Relaxed surfaces of Ca6Sb3Au2PbCs2 (P4mm)

Miller indices refer to the conventional cell with roughly a = 5.3 Å, c = 16.6 Å. A slab's termination, or an adsorbate's site, needn't be the most stable one. Unless it was free, the lattice is the bulk crystal's, which may come from another functional.

A (001) slab (2 Au, 6 Ca, 2 Cs, 1 Pb and 3 Sb atoms, net moment 0.8 μB), relaxed in r2SCAN+rVV10 with the first 6 atoms held:
14
Lattice="5.2979 0 0 0 5.2979 0 0 0 30.6348" pbc="T T F"
Sb 2.649 2.649 13.328
Au 0 0 13.401
Ca 2.649 0 15.25
Ca 0 2.649 15.25
Sb 0 0 17.123
Au 2.649 2.649 17.331
Cs 2.649 2.649 8.221
Sb 0 0 9.784
Ca 2.649 0 11.58
Ca 0 2.649 11.58
Ca 2.649 0 18.926
Ca 0 2.649 18.926
Pb 2.649 2.649 20.809
Cs 0 0 22.472

A (101) slab (6 Au, 18 Ca, 6 Cs, 3 Pb and 9 Sb atoms, net moment 2.7 μB), relaxed in r2SCAN+rVV10 with the first 16 atoms held:
42
Lattice="5.2979 0 0 0 17.4597 0 0 0 31.2323" pbc="T T F"
Ca 2.649 9.81 12.946
Ca 0 1.997 13.238
Sb 2.649 3.67 13.771
Cs 0 13.161 14.013
Ca 0 5.502 14.354
Au 2.649 7.484 14.986
Sb 0 16.963 15.224
Ca 0 9.006 15.47
Ca 2.649 1.193 15.762
Pb 2.649 10.804 16.043
Au 0 2.936 16.317
Ca 2.649 4.698 16.878
Cs 2.649 14.627 17.26
Sb 0 6.483 17.447
Ca 2.649 8.202 17.994
Ca 0 0.389 18.286
Ca 0 3.538 8.417
Sb 2.649 5.222 8.605
Cs 0 14.879 8.837
Ca 0 6.96 9.395
Au 2.649 8.857 10.116
Sb 0 1.033 10.239
Ca 0 10.625 10.332
Ca 2.649 2.722 10.688
Pb 2.649 12.397 10.807
Au 0 4.519 11.308
Ca 2.649 6.245 11.824
Cs 2.649 16.229 12.244
Sb 0 8.123 12.362
Sb 2.649 2.043 18.825
Cs 0 11.537 19.001
Ca 0 3.962 19.418
Au 2.649 5.896 20.043
Sb 0 15.349 20.306
Ca 0 7.43 20.593
Ca 2.649 17.004 20.854
Au 0 1.468 21.094
Pb 2.649 9.225 21.083
Ca 2.649 3.26 21.793
Cs 2.649 12.982 22.165
Sb 0 4.94 22.648
Ca 2.649 6.639 22.976

A (102) slab (6 Au, 18 Ca, 6 Cs, 3 Pb and 9 Sb atoms, net moment 2.7 μB), relaxed in r2SCAN+rVV10 with the first 20 atoms held:
42
Lattice="5.2979 0 0 0 19.7242 0 0 0 31.5029" pbc="T T F"
Ca 0 19.357 12.659
Pb 2.649 10.275 13.155
Sb 0 5.739 13.407
Sb 2.649 1.114 13.602
Sb 0 16.439 13.94
Ca 2.649 7.26 14.376
Ca 0 2.736 14.635
Ca 2.649 17.934 14.893
Cs 2.649 13.659 15.31
Au 2.649 4.491 15.752
Au 0 19.477 15.876
Cs 0 10.227 16.265
Ca 0 5.837 16.61
Ca 2.649 1.313 16.869
Ca 0 16.511 17.127
Pb 2.649 7.429 17.624
Sb 0 2.893 17.875
Sb 2.649 17.992 18.07
Sb 0 13.593 18.409
Ca 2.649 4.414 18.844
Ca 0 2.418 8.331
Sb 2.649 4.004 8.999
Sb 0 19.317 9.554
Ca 0 5.414 10.239
Ca 2.649 1.076 10.378
Cs 2.649 16.701 10.601
Au 0 2.527 11.388
Au 2.649 7.03 11.408
Cs 0 12.961 11.887
Ca 0 8.681 12.137
Ca 2.649 4.099 12.389
Ca 0 19.649 19.116
Ca 2.649 15.066 19.376
Cs 2.649 10.981 19.511
Au 0 16.819 20.114
Au 2.649 1.613 20.25
Cs 0 7.131 20.926
Ca 0 2.868 21.17
Ca 2.649 18.323 21.254
Pb 2.649 4.371 22.066
Sb 0 19.666 22.521
Ca 2.649 1.474 23.331

A (100) slab (4 Au, 12 Ca, 4 Cs, 2 Pb and 6 Sb atoms, net moment 1.8 μB), relaxed in r2SCAN+rVV10 with the first 14 atoms held:
28
Lattice="5.2979 0 0 0 16.6365 0 0 0 24.3269" pbc="T T F"
Cs 2.649 1.245 10.839
Ca 0 4.626 10.839
Sb 2.649 6.382 10.839
Ca 0 8.305 10.839
Au 2.649 10.385 10.839
Ca 0 11.982 10.839
Pb 2.649 13.869 10.839
Sb 0 2.853 13.488
Ca 2.649 4.626 13.488
Au 0 6.456 13.488
Ca 2.649 8.305 13.488
Sb 0 10.178 13.488
Ca 2.649 11.982 13.488
Cs 0 15.499 13.488
Ca 2.649 4.409 8.094
Sb 0 10.241 8.069
Cs 0 15.677 8.128
Ca 2.649 8.329 8.345
Ca 2.649 11.876 8.318
Sb 0 2.822 8.377
Au 0 6.422 8.485
Ca 0 4.804 15.923
Au 2.649 10.248 15.888
Ca 0 8.277 16.029
Cs 2.649 1.199 16.098
Pb 2.649 13.935 16.06
Ca 0 12.053 16.205
Sb 2.649 6.344 16.299

A (113) slab (8 Au, 24 Ca, 8 Cs, 4 Pb and 12 Sb atoms, net moment 0.3 μB), relaxed in r2SCAN+rVV10 with the first 22 atoms held:
56
Lattice="7.4924 0 0 3.7462 20.0768 0 0 0 28.8389" pbc="T T F"
Cs 7.492 8.649 12.207
Sb 3.746 2.143 12.332
Au 7.492 2.315 12.448
Ca 5.619 19.619 12.836
Ca 9.365 19.619 12.836
Sb 7.492 16.977 13.312
Au 3.746 17.038 13.353
Cs 3.746 10.623 13.54
Ca 5.619 14.474 13.881
Ca 9.365 14.474 13.881
Pb 7.492 5.201 14.398
Sb 7.492 11.956 14.44
Ca 1.873 2.589 14.894
Ca 5.619 2.589 14.894
Cs 3.746 6.552 15.311
Sb 7.492 0.046 15.437
Au 3.746 0.218 15.553
Ca 5.619 17.522 15.94
Ca 9.365 17.522 15.94
Sb 3.746 14.88 16.416
Au 7.492 14.941 16.457
Cs 7.492 8.526 16.644
Pb 7.492 8.936 8.397
Ca 1.852 6.229 8.472
Ca 5.64 6.229 8.472
Cs 3.746 10.613 8.616
Sb 7.492 3.925 9.232
Au 3.746 4.029 9.484
Ca 1.895 1.548 9.766
Ca 5.597 1.548 9.766
Sb 3.746 19.176 10.151
Cs 7.492 12.561 10.491
Au 7.492 19.122 10.514
Ca 5.493 16.74 10.832
Ca 9.491 16.74 10.832
Pb 3.746 7.312 10.869
Sb 3.746 14.086 11.237
Ca 1.853 4.706 11.77
Ca 5.64 4.706 11.77
Ca 5.658 12.401 16.973
Ca 9.326 12.401 16.973
Pb 3.746 2.873 17.572
Sb 3.746 9.953 17.63
Ca 1.954 0.254 18.041
Ca 5.539 0.254 18.041
Au 3.746 17.907 18.27
Cs 7.492 4.575 18.52
Sb 7.492 17.885 18.632
Ca 5.62 15.412 19.008
Ca 9.365 15.412 19.008
Au 3.746 12.972 19.275
Sb 7.492 12.973 19.525
Ca 5.683 10.512 20.073
Ca 9.302 10.512 20.073
Cs 3.746 6.588 20.187
Sb 7.492 8.093 20.401

A (201) slab (8 Au, 24 Ca, 8 Cs, 4 Pb and 12 Sb atoms, net moment 3.8 μB), relaxed in r2SCAN+rVV10 with the first 20 atoms held:
56
Lattice="5.2979 0 0 0 33.6921 0 0 0 26.844" pbc="T T F"
Sb 0 9.218 11.679
Au 2.649 26.269 11.712
Ca 2.649 11 11.963
Ca 0 27.846 11.963
Pb 2.649 29.71 12.259
Cs 0 14.474 12.516
Cs 2.649 33.672 12.89
Sb 0 18.414 13.143
Ca 0 3.319 13.422
Ca 2.649 20.165 13.422
Sb 2.649 5.053 13.698
Au 0 21.972 13.71
Ca 0 6.952 14
Ca 2.649 23.798 14
Au 2.649 9.007 14.328
Sb 0 25.648 14.295
Ca 0 10.583 14.579
Ca 2.649 27.429 14.579
Pb 2.649 12.447 14.875
Cs 0 30.903 15.132
Ca 0 4.131 8.403
Sb 2.649 5.829 8.363
Au 0 22.911 8.827
Ca 0 7.664 8.89
Ca 2.649 24.437 8.871
Sb 0 26.446 8.928
Au 2.649 9.631 9.333
Ca 0 11.454 9.278
Ca 2.649 28.027 9.431
Pb 2.649 13.312 9.719
Cs 0 31.83 9.931
Cs 2.649 17.182 10.281
Sb 0 1.941 10.586
Ca 2.649 3.652 10.784
Ca 0 20.763 10.892
Au 0 5.51 11.125
Sb 2.649 22.289 11.146
Ca 2.649 7.295 11.384
Ca 0 24.29 11.415
Cs 2.649 16.4 15.417
Sb 0 1.164 15.823
Ca 0 19.756 15.982
Ca 2.649 2.873 16.074
Au 0 4.78 16.054
Ca 2.649 6.655 16.456
Sb 2.649 21.461 16.49
Ca 0 23.329 16.497
Au 2.649 25.352 16.697
Ca 2.649 10.107 17.049
Sb 0 8.448 17.064
Ca 0 27.047 17.275
Pb 2.649 28.93 17.445
Cs 0 13.827 17.81
Sb 0 17.584 18.137
Cs 2.649 32.891 18.059
Ca 2.649 18.997 18.621

A (213) slab (10 Au, 30 Ca, 10 Cs, 5 Pb and 15 Sb atoms, net moment 2.2 μB), relaxed in r2SCAN+rVV10 with the first 28 atoms held:
70
Lattice="11.8465 0 0 -2.3693 18.0913 0 0 0 27.1202" pbc="T T F"
Ca 4.739 17.095 11.544
Au 3.554 10.868 11.628
Sb 4.739 1.1 11.936
Ca 1.185 13.247 11.9
Sb -1.185 15.48 12.234
Ca 9.477 9.4 12.255
Cs 8.293 3.044 12.394
Cs 0 5.7 12.548
Sb 7.108 11.524 12.636
Ca 8.293 17.561 12.633
Pb 3.554 7.665 12.996
Ca 4.739 13.712 12.989
Ca 1.185 9.865 13.344
Au 2.369 15.878 13.352
Ca 0 18.026 13.723
Au -1.185 11.799 13.806
Sb 0 2.031 14.115
Ca 8.293 14.178 14.078
Ca 4.739 10.331 14.434
Sb 5.923 16.411 14.412
Cs 3.554 3.975 14.573
Cs 7.108 6.631 14.726
Ca 5.923 0.4 14.812
Sb 2.369 12.455 14.814
Pb 10.662 8.596 15.175
Ca 0 14.643 15.168
Ca 8.293 10.796 15.523
Au 9.477 16.809 15.531
Cs 8.848 3.465 7.763
Ca 10.197 9.045 8.425
Sb 4.325 9.827 8.388
Ca 5.961 15.801 8.469
Ca 2.233 12.023 8.711
Pb -0.591 6.152 8.982
Au -0.03 14.186 9.245
Ca 9.401 15.993 9.436
Sb 9.594 0.196 9.699
Au 8.055 10.274 9.777
Ca 5.778 12.196 9.753
Sb 3.603 14.567 9.935
Ca 2.129 8.406 10.029
Pb 8.556 6.767 10.235
Cs 4.854 4.82 10.258
Cs 0.985 2.361 10.355
Sb 0.011 10.702 10.431
Ca 1.298 16.55 10.582
Ca 9.508 12.731 10.784
Ca 5.794 8.8 10.948
Au 7.17 14.613 10.853
Ca 9.492 0.943 16.029
Sb 7.112 2.99 16.182
Ca 3.56 15.169 16.351
Ca -0.119 11.314 16.555
Au 5.811 12.947 16.566
Sb 1.184 17.294 16.588
Cs 2.338 7.444 16.897
Ca 1.296 1.409 17.026
Sb 9.429 13.356 17.097
Cs 10.728 4.65 17.26
Ca 7.099 15.635 17.296
Pb 5.782 9.66 17.41
Au 4.818 17.665 17.396
Ca 3.499 11.833 17.747
Au 1.185 13.748 17.824
Ca 5.028 1.675 18.071
Sb 2.808 3.83 18.238
Ca -1.05 15.923 18.317
Sb 8.594 17.991 18.56
Ca 7.281 11.962 18.802
Cs 5.969 5.845 18.877

A (214) slab (10 Au, 30 Ca, 10 Cs, 5 Pb and 15 Sb atoms, net moment 1 μB), relaxed in r2SCAN+rVV10 with the first 28 atoms held:
70
Lattice="11.8465 0 0 4.7386 19.1465 0 0 0 26.5239" pbc="T T F"
Ca 2.369 9.322 11.446
Sb 11.846 11.476 11.583
Ca 9.477 13.69 11.685
Au 7.108 15.883 11.799
Ca 4.739 18.059 11.923
Sb 9.477 1.039 12.074
Cs 4.739 5.679 12.158
Cs 1.185 3.023 12.307
Pb 8.293 7.682 12.38
Ca 5.923 9.908 12.476
Au 3.554 11.882 12.715
Ca 13.031 14.276 12.714
Sb 10.662 16.533 12.792
Ca 8.293 18.645 12.952
Ca 9.477 10.494 13.505
Sb 7.108 12.648 13.641
Ca 4.739 14.862 13.743
Au 14.216 17.055 13.858
Ca 7.108 0.085 13.981
Sb 4.739 2.212 14.133
Cs 11.846 6.852 14.217
Cs 8.293 4.196 14.366
Pb 3.554 8.855 14.439
Ca 13.031 11.081 14.534
Au 10.662 13.054 14.773
Ca 8.293 15.449 14.773
Sb 5.923 17.706 14.85
Ca 10.662 0.671 15.011
Cs 1.805 2.99 7.742
Ca 2.927 8.618 7.799
Pb 4.21 5.835 8.559
Sb 8.227 14.298 8.587
Ca 10.292 12.093 8.737
Au 12.63 10.245 8.794
Ca 6.055 16.402 8.94
Ca 6.656 8.268 9.448
Sb 4.587 10.55 9.536
Ca 14.145 12.685 9.671
Pb 13.244 6.495 9.792
Ca 9.395 16.776 9.9
Au 11.751 14.697 10.012
Sb 7.214 19.087 10.005
Cs 9.589 4.485 10.137
Cs 5.72 2.106 10.352
Ca 10.709 8.61 10.363
Au 8.45 10.519 10.64
Ca 6.089 13.079 10.556
Sb 15.529 15.328 10.605
Ca 13.223 17.348 11.045
Ca 4.574 11.774 15.482
Sb 14.137 13.908 15.836
Au 9.25 18.296 15.824
Ca 11.765 16.186 15.884
Ca 2.317 1.284 16.045
Sb 11.921 3.354 16.08
Cs 3.789 5.167 16.428
Pb 10.556 10.281 16.484
Au 5.94 14.516 16.464
Cs 7.433 7.803 16.585
Ca 8.289 12.492 16.676
Ca 15.464 16.605 16.818
Sb 13.223 18.795 16.935
Ca 6.051 1.534 17.092
Ca 11.764 12.951 17.62
Ca 7.27 17.052 17.744
Sb 9.569 15.048 17.802
Au 4.998 19.098 17.805
Sb 7.144 4.196 17.983
Cs 13.399 8.413 18.013
Ca 9.681 2.469 18.055

A (214) slab (10 Au, 30 Ca, 10 Cs, 5 Pb and 15 Sb atoms, net moment 4.8 μB), relaxed in r2SCAN+rVV10 with the first 26 atoms held:
70
Lattice="11.8465 0 0 4.7386 19.1465 0 0 0 26.1205" pbc="T T F"
Cs 8.293 4.196 11.11
Pb 3.554 8.855 11.183
Ca 13.031 11.081 11.278
Au 10.662 13.054 11.517
Ca 8.293 15.449 11.516
Sb 5.923 17.706 11.594
Ca 10.662 0.671 11.754
Ca 4.739 11.667 12.307
Sb 14.216 13.821 12.444
Ca 11.846 16.035 12.546
Au 9.477 18.228 12.66
Ca 2.369 1.258 12.784
Sb 11.846 3.385 12.935
Cs 7.108 8.025 13.019
Cs 3.554 5.369 13.169
Pb 10.662 10.028 13.241
Ca 8.293 12.254 13.337
Au 5.923 14.227 13.576
Ca 15.4 16.622 13.575
Sb 13.031 18.879 13.653
Ca 5.923 1.844 13.813
Ca 11.846 12.84 14.366
Sb 9.477 14.994 14.502
Ca 7.108 17.208 14.605
Au 11.846 0.254 14.719
Ca 9.477 2.43 14.842
Ca 14.094 10.091 8.224
Sb 11.595 11.73 8.311
Ca 9.353 13.892 8.489
Cs 5.066 5.498 8.694
Ca 16.209 17.916 8.746
Au 6.952 16.072 8.781
Sb 9.753 1.235 8.892
Cs 1.01 3.22 9.175
Ca 5.868 10.097 9.225
Pb 8.113 7.715 9.297
Ca 13.025 14.284 9.458
Sb 10.691 16.464 9.537
Au 3.561 12.226 9.647
Ca 8.4 18.523 9.791
Ca 9.488 10.525 10.214
Ca 7.277 0.062 10.34
Sb 7.133 12.69 10.339
Ca 4.83 14.858 10.599
Au 14.266 16.806 10.639
Sb 4.752 2.152 10.85
Cs 11.764 6.984 10.997
Cs 2.314 9.317 15.27
Cs 10.864 6.397 15.361
Pb 5.966 11.282 15.353
Sb 7.225 4.531 15.475
Ca 3.592 13.468 15.508
Ca 10.605 17.791 15.532
Sb 3.576 0.898 15.772
Ca 1.183 3.099 15.891
Au 13.017 15.573 16.07
Ca 6.985 14.153 16.412
Au 6.978 1.213 16.529
Sb 4.652 16.192 16.621
Ca 14.181 18.386 16.679
Sb 2.541 5.723 16.768
Ca 4.636 3.584 16.964
Cs 9.545 10.423 17.081
Au 8.293 16.748 17.325
Cs 5.532 7.795 17.41
Pb 12.86 12.802 17.424
Ca 10.623 14.955 17.513
Ca 5.993 18.833 17.543
Sb 10.928 1.823 17.78
Ca 8.356 3.145 18.073

A (213) slab (10 Au, 30 Ca, 10 Cs, 5 Pb and 15 Sb atoms, net moment 1.2 μB), relaxed in r2SCAN+rVV10 with the first 28 atoms held:
70
Lattice="11.8465 0 0 -2.3693 18.0913 0 0 0 26.9767" pbc="T T F"
Ca 5.923 8.935 11.48
Au 7.108 14.947 11.487
Au 3.554 10.868 11.942
Ca 4.739 17.095 11.858
Ca 1.185 13.247 12.214
Sb 4.739 1.1 12.25
Sb -1.185 15.48 12.548
Ca 9.477 9.4 12.569
Cs 8.293 3.044 12.708
Cs 0 5.7 12.861
Sb 7.108 11.524 12.95
Ca 8.293 17.561 12.947
Pb 3.554 7.665 13.31
Ca 4.739 13.712 13.303
Ca 1.185 9.865 13.658
Au 2.369 15.878 13.666
Ca 0 18.026 14.036
Au -1.185 11.799 14.12
Sb 0 2.031 14.429
Ca 8.293 14.178 14.392
Ca 4.739 10.331 14.748
Sb 5.923 16.411 14.726
Cs 3.554 3.975 14.887
Cs 7.108 6.631 15.04
Ca 5.923 0.4 15.126
Sb 2.369 12.455 15.128
Pb 10.662 8.596 15.489
Ca 0 14.643 15.482
Ca 6.893 9.861 7.579
Cs 9.363 3.748 7.957
Sb 8.234 12.74 8.211
Cs 5.808 0.527 8.422
Ca 10.445 9.76 8.472
Sb 4.2 9.774 8.673
Ca 6.278 15.315 8.712
Ca 2.24 12.083 9.144
Pb -0.551 6.733 9.204
Au -0.017 14.101 9.582
Ca 9.538 15.986 9.601
Sb 9.514 0.057 9.847
Pb 8.358 7.423 9.777
Au 8.13 10.452 10.115
Sb 3.608 14.727 10.093
Ca 5.658 12.262 10.206
Cs 4.853 5.161 10.433
Ca 2.07 8.468 10.423
Cs 1.073 2.205 10.643
Sb -0.008 10.767 10.887
Ca 1.2 16.532 10.868
Ca 9.502 12.875 11.205
Ca 8.34 10.835 15.971
Ca 9.467 0.841 16.297
Sb 7.175 2.883 16.461
Au 5.849 12.744 16.49
Ca 3.522 15.157 16.52
Au 9.283 16.851 16.676
Ca -0.093 11.312 16.874
Sb 1.191 17.332 16.943
Ca 1.224 1.358 17.255
Sb 9.492 13.495 17.347
Cs 10.592 4.967 17.588
Cs 2.655 7.327 17.552
Ca 6.933 15.347 17.639
Pb 5.821 9.819 17.711
Au 4.811 17.571 17.746
Ca 3.631 11.994 18.112
Au 1.266 13.756 18.067
Ca 4.9 1.984 18.381
Sb 2.424 3.716 18.574
Ca -0.82 15.759 18.744
